Relaxed surfaces of Ba3HfNb4O15 (P4bm)

Miller indices refer to the conventional cell with roughly a = 12.7 Å, c = 4.0 Å. A slab's termination, or an adsorbate's site, needn't be the most stable one. Unless it was free, the lattice is the bulk crystal's, which may come from another functional.

A (001) slab (18 Ba, 6 Hf, 24 Nb and 90 O atoms), relaxed in r2SCAN with the first 46 atoms held:
138
Lattice="12.6546 0 0 0 12.6546 0 0 0 26.0525" pbc="T T F"
Hf 6.327 0 11.975
O 4.255 0.125 11.963
O 1.745 0.85 11.973
O 11.805 1.745 11.973
O 6.203 2.072 11.963
O 9.089 2.762 11.971
O 2.762 3.565 11.971
O 12.53 4.255 11.963
O 5.477 4.583 11.973
O 8.072 5.477 11.973
O 10.583 6.203 11.963
Hf 0 6.327 11.975
O 2.072 6.452 11.963
O 4.583 7.177 11.973
O 7.177 8.072 11.973
O 0.125 8.399 11.963
O 9.893 9.089 11.971
O 3.565 9.893 11.971
O 6.452 10.583 11.963
O 0.85 10.91 11.973
O 10.91 11.805 11.973
O 8.399 12.53 11.963
Nb 9.951 0.958 12.135
Nb 0.958 2.704 12.135
Nb 7.285 3.624 12.135
Nb 3.624 5.37 12.135
Nb 9.031 7.285 12.135
Nb 5.37 9.031 12.135
Nb 11.697 9.951 12.135
Nb 2.704 11.697 12.135
O 6.327 0 14.002
O 10.05 1.017 13.993
O 1.017 2.604 13.993
O 7.344 3.723 13.993
O 3.723 5.31 13.993
O 0 6.327 14.002
O 8.932 7.344 13.993
O 5.31 8.932 13.993
O 11.638 10.05 13.993
O 2.604 11.638 13.993
Ba 0 0 14.089
Ba 4.202 2.126 14.063
Ba 10.529 4.202 14.063
Ba 6.327 6.327 14.089
Ba 2.126 8.453 14.063
Ba 8.453 10.529 14.063
O 8.365 0.022 7.65
O 6.349 2.038 7.65
O 0.022 4.29 7.65
O 2.038 6.305 7.65
O 10.617 6.349 7.65
O 12.633 8.365 7.65
O 6.305 10.617 7.65
O 4.29 12.633 7.65
Hf 6.327 0 7.947
O 1.769 0.894 7.887
O 11.761 1.769 7.887
O 9.027 2.7 7.87
O 2.7 3.627 7.87
O 5.434 4.558 7.887
O 8.096 5.434 7.887
Hf 0 6.327 7.947
O 4.558 7.221 7.887
O 7.221 8.096 7.887
O 9.955 9.027 7.87
O 3.627 9.955 7.87
O 0.894 10.886 7.887
O 10.886 11.761 7.887
Nb 9.971 0.952 8.097
Nb 0.952 2.683 8.097
Nb 7.279 3.644 8.097
Nb 3.644 5.376 8.097
Nb 9.011 7.279 8.097
Nb 5.376 9.011 8.097
Nb 11.703 9.971 8.097
Nb 2.683 11.703 8.097
O 6.327 0 9.854
O 9.999 0.948 9.908
Ba 4.175 2.153 9.872
O 0.948 2.656 9.908
O 7.276 3.671 9.908
Ba 10.502 4.175 9.872
O 3.671 5.379 9.908
O 0 6.327 9.854
O 8.983 7.276 9.908
Ba 2.153 8.48 9.872
O 5.379 8.983 9.908
O 11.706 9.999 9.908
Ba 8.48 10.502 9.872
O 2.656 11.706 9.908
Ba 0 0 10.011
Ba 6.327 6.327 10.011
Hf 6.327 0 16.003
O 4.248 0.165 16.01
O 6.162 2.079 16.01
O 12.489 4.248 16.01
O 10.576 6.162 16.01
Hf 0 6.327 16.003
O 2.079 6.493 16.01
O 0.165 8.406 16.01
O 6.493 10.576 16.01
O 8.406 12.489 16.01
O 1.69 0.908 16.105
O 11.747 1.69 16.105
O 5.419 4.637 16.105
O 8.017 5.419 16.105
O 4.637 7.235 16.105
O 7.235 8.017 16.105
O 0.908 10.965 16.105
O 10.965 11.747 16.105
O 9.072 2.744 16.242
O 2.744 3.583 16.242
O 9.91 9.072 16.242
O 3.583 9.91 16.242
Nb 9.955 0.96 16.344
Nb 0.96 2.699 16.344
Nb 7.288 3.628 16.344
Nb 3.628 5.367 16.344
Nb 9.027 7.288 16.344
Nb 5.367 9.027 16.344
Nb 11.694 9.955 16.344
Nb 2.699 11.694 16.344
O 6.327 0 18.031
O 0 6.327 18.031
O 10.04 0.719 18.136
Ba 4.563 1.764 18.127
O 0.719 2.614 18.136
O 7.046 3.713 18.136
Ba 10.891 4.563 18.127
O 3.713 5.608 18.136
O 8.942 7.046 18.136
Ba 1.764 8.091 18.127
O 5.608 8.942 18.136
O 11.936 10.04 18.136
Ba 8.091 10.891 18.127
O 2.614 11.936 18.136
Ba 0 0 18.226
Ba 6.327 6.327 18.226

A (110) slab (12 Ba, 4 Hf, 16 Nb and 60 O atoms), relaxed in r2SCAN with the first 54 atoms held:
92
Lattice="4.0631 0 0 0 17.8963 0 0 0 33.6963" pbc="T T F"
O 3.924 0.568 12.374
O 1.892 4.474 12.374
Hf 3.928 4.474 12.374
O 3.924 8.38 12.374
Ba 1.953 10.416 12.374
O 1.892 13.422 12.374
Hf 3.928 13.422 12.374
Ba 1.953 16.428 12.374
O 3.916 11.869 13.751
O 3.916 14.976 13.751
O 3.916 3.097 13.927
O 3.916 5.851 13.927
O 1.883 1.122 14.287
Nb 0.025 1.235 14.259
Nb 0.025 7.714 14.259
O 1.883 7.826 14.287
O 3.926 9.581 15.013
O 3.926 17.264 15.013
Ba 1.953 4.474 15.38
Nb 0.025 11.537 15.614
Nb 0.025 15.307 15.614
O 1.883 11.509 15.726
O 1.883 15.336 15.726
O 3.926 1.835 16.216
O 3.926 7.113 16.216
O 3.924 13.422 16.28
Ba 1.979 0 16.848
Ba 1.979 8.948 16.848
O 3.924 4.474 17.416
O 3.926 10.783 17.481
O 3.926 16.062 17.481
O 1.883 2.561 17.971
O 1.883 6.387 17.971
Nb 0.025 2.589 18.083
Nb 0.025 6.359 18.083
Ba 1.953 13.422 18.316
O 3.926 0.633 18.683
O 3.926 8.316 18.683
O 1.883 10.071 19.409
Nb 0.025 10.183 19.437
Nb 0.025 16.662 19.437
O 1.883 16.774 19.409
O 3.916 12.045 19.769
O 3.916 14.799 19.769
O 3.916 2.921 19.945
O 3.916 6.027 19.945
Ba 1.953 1.468 21.322
O 1.892 4.474 21.322
Hf 3.928 4.474 21.322
Ba 1.953 7.48 21.322
O 3.924 9.516 21.322
O 1.892 13.422 21.322
Hf 3.928 13.422 21.322
O 3.924 17.328 21.322
O 3.889 16.124 7.69
Ba 1.876 17.594 7.836
O 3.894 13.137 8.323
O 3.895 1.018 8.744
O 3.954 6.774 8.719
Nb 4.059 14.854 9.022
O 1.883 11.381 9.054
O 1.855 15.205 9.159
Nb 0.075 11.383 9.251
O 3.842 9.558 9.408
Ba 1.93 5.21 9.53
Nb 4.046 7.769 10.268
O 1.864 7.841 10.408
O 1.883 0.846 10.527
Nb 0.038 1.363 10.54
O 4.012 3.184 10.616
O 3.907 5.94 11.042
O 3.979 11.809 11.036
O 3.891 15.05 10.956
O 3.979 2.861 22.66
O 3.891 6.102 22.74
O 3.907 14.888 22.654
O 4.012 12.132 23.081
O 1.883 9.794 23.169
Nb 0.038 10.311 23.156
O 1.864 16.789 23.288
Nb 4.046 16.717 23.429
Ba 1.93 14.158 24.167
O 3.842 0.61 24.288
Nb 0.075 2.435 24.445
O 1.855 6.256 24.537
O 1.883 2.433 24.642
Nb 4.059 5.905 24.674
O 3.895 9.966 24.952
O 3.954 15.722 24.977
O 3.894 4.189 25.374
Ba 1.876 8.646 25.861
O 3.889 7.176 26.007

A (111) slab (18 Ba, 6 Hf, 24 Nb and 90 O atoms), relaxed in r2SCAN with the first 50 atoms held:
138
Lattice="13.2909 0 0 1.2421 13.2327 0 0 0 26.8986" pbc="T T F"
O 11.47 4.393 11.6
O 5.446 11.01 11.6
Ba 7.451 8.77 11.655
Ba 3.403 13.216 11.655
O 2.195 8.05 11.835
O 6.485 3.424 11.863
O 11.281 12.753 11.863
Nb 3.863 7.019 12.26
Nb 1.325 9.807 12.26
O 1.727 3.09 12.382
O 5.634 5.985 12.36
O 10.505 8.047 12.382
O 13.752 11.666 12.36
Nb 11.711 0.231 12.82
O 10.733 1.859 12.801
O 8.879 3.896 12.801
Nb 7.349 5.022 12.82
Ba 13.476 6.219 12.898
O 4.946 8.454 12.873
O 2.854 10.751 12.873
O 5.175 1.249 12.977
O 8.994 11.652 12.977
O 0.188 0.94 13.45
O 8.22 6.716 13.45
Ba 4.177 3.803 13.529
Hf 10.848 3.827 13.453
Hf 4.824 10.443 13.453
Ba 11.444 10.42 13.529
O 3.238 6.412 13.905
O 13.953 9.241 13.905
O 6.8 10.142 14.012
O 4.709 12.439 14.012
Ba 8.186 1.402 14.112
O 12.825 3.764 14.085
O 10.97 5.8 14.085
Nb 0.958 2.542 14.378
Nb 9.887 7.333 14.378
O 2.773 1.669 14.543
O 6.686 4.57 14.5
O 9.188 9.221 14.543
O 12.442 12.846 14.5
Nb 4.444 0.545 14.938
Nb 8.225 10.99 14.938
O 1.921 4.231 15.04
O 11.658 8.134 15.04
O 7.455 12.838 15.065
O 10.228 3.262 15.299
O 4.204 9.879 15.299
Ba 6.209 7.639 15.355
Ba 2.161 12.085 15.355
O 5.18 6.914 7.515
O 1.344 11.128 7.515
O 6.857 12.295 8.023
O 12.831 0.402 8.094
Ba 4.223 1.299 8.091
O 7.624 6.121 8.094
O 3.208 8.972 8.064
Ba 8.954 10.7 8.091
Nb 4.927 8.26 8.594
Nb 2.66 10.749 8.594
O 3.149 4.05 8.839
O 11.593 9.373 8.839
O 6.275 9.551 8.889
O 4.071 11.971 8.889
O 11.849 2.955 9.002
O 10.074 4.905 9.002
Nb 13.09 1.596 9.348
Nb 8.836 6.267 9.348
O 6.289 2.308 9.406
O 10.152 12.662 9.406
Ba 5.542 4.896 9.543
Ba 1.364 7.293 9.464
Ba 12.659 11.677 9.543
O 1.655 1.918 9.658
O 9.331 8.085 9.658
Hf 6.102 11.607 9.693
Hf 11.954 4.833 9.846
O 0.676 4.762 10.009
O 12.071 6.844 10.009
Ba 9.177 2.305 10.2
O 4.557 7.479 10.224
O 1.848 10.454 10.224
O 4.62 0.292 10.384
O 7.989 11.189 10.384
Nb 2.383 3.725 10.48
Nb 11.198 8.641 10.48
O 12.51 0.671 10.848
O 7.862 5.777 10.848
O 4.034 2.831 10.979
O 10.462 10.368 10.979
Nb 5.743 1.717 11.165
Nb 9.513 12.174 11.165
O 3.024 5.471 11.275
O 12.996 9.116 11.275
O 7.489 0.769 11.454
O 0.934 6.901 15.491
O 5.244 2.194 15.571
O 9.941 11.632 15.571
Nb 2.577 5.822 16.032
Nb 13.304 8.638 16.032
O 0.607 1.768 16.167
O 4.287 4.735 16.206
O 9.083 7.055 16.167
O 12.382 10.442 16.206
O 9.626 0.782 16.544
O 7.702 2.894 16.544
Nb 5.999 3.752 16.63
O 3.628 7.364 16.621
O 1.646 9.541 16.621
Nb 11.563 12.238 16.63
Ba 12.373 5.215 16.675
O 3.649 0.181 16.759
O 7.788 10.233 16.759
Hf 3.557 9.29 17.02
Hf 9.67 2.754 17.249
O 6.768 5.536 17.291
O 13.411 12.838 17.291
O 1.76 5.21 17.531
O 12.618 7.881 17.531
Nb 12.801 1.351 17.673
Nb 8.566 6.002 17.673
O 11.704 2.809 17.808
O 9.915 4.774 17.808
Ba 2.852 2.854 17.949
Ba 10.375 9.189 17.949
O 5.429 9.006 18.058
O 3.45 11.18 18.058
O 5.449 2.988 18.163
O 10.75 11.762 18.163
Ba 7.345 0.637 18.338
Nb 6.907 10.094 18.41
Nb 4.671 12.55 18.41
O 8.967 2.114 18.926
O 6.404 11.882 18.893
O 0.698 1.482 18.953
O 8.807 7.173 18.953
O 3.105 0.577 19.566
O 8.131 9.654 19.566

A (210) slab (12 Ba, 4 Hf, 16 Nb and 60 O atoms), relaxed in r2SCAN with the first 35 atoms held:
92
Lattice="4.0631 0 0 0 28.2966 0 0 0 27.0637" pbc="T T F"
Ba 1.953 0.951 11.888
O 3.926 3.719 11.93
Ba 1.979 5.659 11.91
O 3.926 7.6 11.89
Ba 1.953 10.368 11.932
Nb 0.025 13.796 11.893
O 1.892 19.808 11.91
Hf 3.928 19.808 11.91
O 1.883 25.722 11.865
Nb 0.025 25.819 11.927
O 1.883 13.893 11.955
O 3.916 17.899 12.725
O 3.916 27.481 12.83
Ba 1.953 22.66 12.861
O 3.926 15.329 13.199
O 3.924 24.591 13.504
O 3.926 12.608 13.559
O 3.916 1.798 13.701
O 3.916 20.846 13.707
O 1.883 7.734 13.784
O 3.926 5.679 13.851
Nb 0.025 7.725 13.9
O 3.924 9.724 13.864
Nb 0.025 3.669 13.976
O 1.883 3.785 13.984
Nb 0.025 16.995 14.387
O 1.883 16.933 14.485
O 1.892 0 14.74
Hf 3.928 0 14.74
Ba 1.979 14.148 14.74
O 1.883 11.364 14.995
Nb 0.025 11.302 15.092
O 1.883 24.512 15.495
Nb 0.025 24.627 15.504
Nb 0.025 20.572 15.579
O 3.875 16.696 7.632
O 3.905 13.267 7.917
O 3.902 20.403 7.881
O 3.87 27.477 7.979
O 1.861 1.034 8.075
O 3.894 3.021 8.146
O 1.873 18.461 8.218
Nb 0.043 0.945 8.329
Nb 0.06 18.579 8.307
O 3.907 23.643 8.269
Nb 0.054 15.04 8.5
Ba 1.869 25.492 8.494
O 1.864 15.133 8.686
O 1.861 11.251 8.863
Hf 3.894 11.529 8.96
Nb 0.033 22.005 9.03
O 1.867 21.992 9.12
O 3.878 9.48 9.698
O 3.902 5.673 9.778
Nb 0.001 3.658 9.861
O 1.862 7.606 9.892
Nb 0 7.647 10.023
O 1.859 3.625 10.06
O 3.953 18.496 10.148
O 3.871 25.723 10.139
O 3.99 1.401 10.179
O 3.905 15.113 10.437
O 3.908 12.116 10.849
O 3.91 21.745 10.978
Ba 1.937 16.919 11.225
O 3.931 18.538 15.59
O 1.897 20.603 15.606
O 3.912 22.638 15.553
O 3.89 26.505 15.585
O 3.928 7.711 15.748
O 3.909 3.737 15.949
O 3.909 15.761 15.887
O 3.95 12.941 16.194
O 3.955 10.37 16.745
O 3.922 0.45 16.873
O 1.903 2.312 17.225
Ba 1.924 26.969 17.227
Nb 0.027 2.367 17.279
Ba 1.986 17.527 17.311
O 1.917 14.569 17.443
O 3.917 24.67 17.438
O 3.929 20.81 17.471
Ba 1.996 22.58 17.513
Hf 3.958 8.363 17.621
Nb 4.004 14.607 17.75
Ba 1.956 11.684 18.026
Ba 1.977 5.097 18.051
O 1.932 8.828 18.063
O 3.986 6.599 18.371
O 3.972 16.266 18.544
O 3.932 3.257 18.833
O 3.959 13.221 18.942
